Relaxed surfaces of HgV2O6 (P-1)

Miller indices refer to the conventional cell with roughly a = 3.6 Å, b = 4.5 Å, c = 7.4 Å, alpha = 103.8°, beta = 86.2°, gamma = 86.3°. A slab's termination, or an adsorbate's site, needn't be the most stable one. Unless it was free, the lattice is the bulk crystal's, which may come from another functional.

A (011) slab (4 Hg, 24 O and 8 V atoms), relaxed in r2SCAN+rVV10 with the first 16 atoms held:
36
Lattice="3.5762 0 0 -0.2056 9.5623 0 0 0 28.4141" pbc="T T F"
O 1.386 3.648 11.743
O 1.484 6.561 12.021
V 3.31 7.152 12.142
Hg 2.472 1.178 12.512
V 1.428 4.766 12.882
O 3.254 5.356 13.004
O 3.352 8.269 13.282
O 0.124 1.479 14.059
O 1.535 3.856 14.355
O 1.677 6.628 15.132
O 1.775 9.541 15.41
V 0.23 0.569 15.532
Hg 2.763 4.157 15.902
V 1.719 7.745 16.272
O -0.031 8.336 16.394
O 0.272 1.686 16.671
O 2.764 3.602 6.794
V 2.769 3.889 8.331
O 0.985 0.493 8.463
O 2.676 5.663 8.58
O 0.973 3.584 8.807
Hg 1.147 6.81 9.314
V 0.987 1.669 9.517
O 2.78 2.242 9.482
O 3.344 7.816 10.541
O 1.075 0.894 11.087
O 0.583 4.441 17.327
O 1.685 7.081 17.873
O 2.455 3.092 18.932
V 0.671 3.666 18.897
Hg 0.307 8.087 19.1
O 0.686 1.751 19.607
O 2.353 9.234 19.834
O 0.673 4.842 19.951
V 2.465 1.446 20.083
O 2.471 1.732 21.62

A (01-2) slab (4 Hg, 24 O and 8 V atoms), relaxed in r2SCAN+rVV10 with the first 16 atoms held:
36
Lattice="3.5762 0 0 -1.0774 10.1874 0 0 0 26.1431" pbc="T T F"
O 0.599 1.212 10.718
V 2.233 4.229 11.058
O -0.329 8.805 11.085
Hg 0.898 7.28 11.481
V 0.642 0.143 11.903
O 2.126 5.755 11.876
O 2.275 3.16 12.243
O 2.467 0.058 12.5
O 0.698 1.114 13.643
O -0.187 8.199 13.9
V 2.523 1.028 14.24
O -0.039 5.604 14.267
Hg 1.189 4.079 14.662
O 2.417 2.554 15.058
V -0.145 7.13 15.085
O 1.488 10.147 15.425
O 0.298 7.456 7.221
O 0.344 4.506 7.568
V 2.02 7.532 7.824
O 0.413 1.863 7.868
Hg 1.756 0.432 8.3
O 2.068 9.157 8.414
V 0.368 3.414 8.7
O 2.05 6.613 9.128
O 2.18 3.303 9.304
O 0.408 4.341 10.467
O 1.679 7.018 15.676
O -0.092 8.056 16.839
O 0.037 4.746 17.016
V 1.72 7.945 17.443
O 0.02 2.202 17.729
Hg 1.409 0.739 17.843
V 0.068 3.827 18.319
O 1.675 9.496 18.276
O 1.744 6.853 18.576
O 1.789 3.903 18.922

A (13-3) slab (8 Hg, 48 O and 16 V atoms), relaxed in r2SCAN+rVV10 with the first 36 atoms held:
72
Lattice="7.7173 0 0 -0.5218 11.3597 0 0 0 29.031" pbc="T T F"
V 0.125 8.883 12.408
Hg 5.657 0.2 12.532
O 4.678 2.853 12.526
O 0.244 5.008 12.496
O 6.113 8.906 12.539
O 0.473 10.698 12.512
O 2.602 1.061 12.553
O 2.83 6.752 12.569
V 2.949 2.877 12.656
V 1.012 0.826 13.731
O 1.359 2.641 13.834
O 5.043 6.156 13.848
O 0.609 8.311 13.818
O 6.999 0.849 13.861
Hg 6.021 3.503 13.854
O 2.966 4.364 13.875
O 3.194 10.054 13.891
V 3.313 6.179 13.978
O 1.495 0.254 15.14
V 1.376 4.129 15.053
O 4.081 1.997 15.213
O 7.364 4.152 15.183
O 1.724 5.944 15.156
Hg 6.386 6.805 15.177
O 3.331 7.667 15.197
O 5.408 9.459 15.17
V 3.678 9.482 15.3
V 1.741 7.431 16.375
O 6.294 1.402 16.492
O 1.86 3.556 16.463
O 4.445 5.3 16.535
O 0.011 7.455 16.505
O 2.088 9.247 16.478
Hg 6.75 10.108 16.499
O 3.695 10.969 16.519
V 4.564 1.425 16.623
O 0.572 4.452 7.112
V 1.247 4.954 8.443
O 2.893 4.403 8.501
O 1.171 6.703 8.603
O 1.645 9.236 8.681
V 1.731 8.029 9.678
Hg 4.219 5.004 9.85
O 0.202 4.567 9.877
O 3.413 7.559 9.877
O 2.043 0.241 10.019
O 0.155 7.396 11.038
O 5.645 5.613 11.131
V 7.386 5.641 11.129
Hg 4.697 8.268 11.244
O 3.85 10.912 11.155
O 2.469 3.481 11.274
O 1.698 9.153 11.269
V 2.089 10.967 11.333
V 2.079 10.7 17.698
O 2.991 1.155 17.762
Hg -0.008 2.04 17.787
O 2.221 6.827 17.757
V 5.021 4.667 17.902
O 6.762 4.695 17.9
O 0.318 10.755 17.876
O 4.535 2.912 17.993
O 2.647 10.067 19.012
O 1.277 2.749 19.154
Hg 0.471 5.304 19.181
O 4.488 5.741 19.154
V 2.959 2.279 19.353
O 3.044 1.072 20.35
O 3.519 3.605 20.428
O 1.796 5.905 20.53
V 3.443 5.354 20.588
O 4.118 5.856 21.92

A (11-1) slab (4 Hg, 24 O and 8 V atoms), relaxed in r2SCAN+rVV10 with the first 14 atoms held:
36
Lattice="5.5821 0 0 1.7296 7.521 0 0 0 27.4531" pbc="T T F"
O 2.969 0.338 11.91
O 1.799 7.382 11.891
Hg 3.29 5.048 12.346
O 1.881 2.237 12.783
O 4.78 2.714 12.802
O 6.39 4.615 13.63
V 2.283 0.513 13.698
V 6.044 2.92 13.756
O 3.667 6.339 13.823
O 3.547 0.719 14.652
O 0.864 1.196 14.671
Hg 6.767 5.906 15.107
O 5.358 3.095 15.543
O 2.675 3.572 15.562
O 3.821 0.651 7.171
O 5.285 2.738 8.011
V 4.688 1.136 8.394
O 7.106 7.225 9.231
Hg 5.506 4.126 9.425
O 3.708 1.331 9.892
O 1.09 1.932 10.241
O 2.901 3.754 10.847
O 5.645 5.554 10.818
V 6.193 7.214 10.826
V 2.459 2.074 11.042
V 5.867 1.359 16.412
V 3.863 3.74 16.627
O 4.411 5.399 16.635
O 7.155 7.2 16.606
O 1.655 1.501 17.212
O 4.618 2.102 17.561
Hg 4.55 6.828 18.028
O 2.95 3.729 18.223
V 3.639 2.297 19.059
O 3.042 0.695 19.442
O 4.506 2.782 20.282
